Relaxed point defects in Li3NbS4 (P-43m)

Each is one defect in a periodic cell, named by the atoms that it adds and removes. Nearby atoms may have rearranged, and its site needn't be the most stable one. Unless it was free, the lattice is the bulk crystal's, which may come from another functional.

One S vacancy (Li24Nb8S31), relaxed in r2SCAN:
63
Lattice="12.1359 0 0 0 12.1359 0 12.1359 12.1359 12.1359" pbc="T T T"
Li 3.035 3.035 0.004
S 7.793 1.687 1.687
S 4.348 4.348 1.653
S 10.442 4.29 1.67
S 1.687 7.793 1.687
S 7.756 7.756 1.687
S 4.29 10.442 1.67
S 10.38 10.38 1.68
Li 6.095 3.01 3.01
Nb 9.123 2.989 2.989
Li 12.14 3.035 3.035
Li 9.11 6.029 2.976
Li 3.01 6.095 3.01
Nb 2.989 9.123 2.989
Li 6.029 9.11 2.976
Nb 9.069 9.069 2.997
Li 12.098 9.086 3.002
Li 3.035 12.14 3.035
Li 9.086 12.098 3.002
Nb 3.167 3.167 3.167
S 7.828 4.309 4.309
S 13.789 4.348 4.348
S 4.309 7.828 4.309
S 10.386 7.762 4.308
S 7.762 10.386 4.308
S 13.806 10.442 4.29
S 4.348 13.789 4.348
S 10.442 13.806 4.29
Li 9.065 9.065 6.031
Li 15.112 9.11 6.029
Li 9.11 15.112 6.029
Li 15.146 15.146 6.095
S 7.754 7.754 7.754
S 13.823 7.756 7.756
S 10.378 10.378 7.754
S 16.444 10.386 7.762
S 7.756 13.823 7.756
S 13.823 13.823 7.793
S 10.386 16.444 7.762
S 16.445 16.445 7.828
Nb 9.066 9.066 9.066
Li 12.099 9.066 9.066
Nb 15.133 9.069 9.069
Li 18.167 9.065 9.065
Li 9.066 12.099 9.066
Li 15.138 12.098 9.086
Nb 9.069 15.133 9.069
Li 12.098 15.138 9.086
Nb 15.125 15.125 9.123
Li 18.165 15.112 9.11
Li 9.065 18.167 9.065
Li 15.112 18.165 9.11
S 13.816 10.38 10.38
S 19.89 10.378 10.378
S 10.38 13.816 10.38
S 16.426 13.806 10.442
S 13.806 16.426 10.442
S 19.898 16.444 10.386
S 10.378 19.89 10.378
S 16.444 19.898 10.386
Li 21.222 15.138 12.098
Li 15.138 21.222 12.098
Li 21.202 21.202 12.099
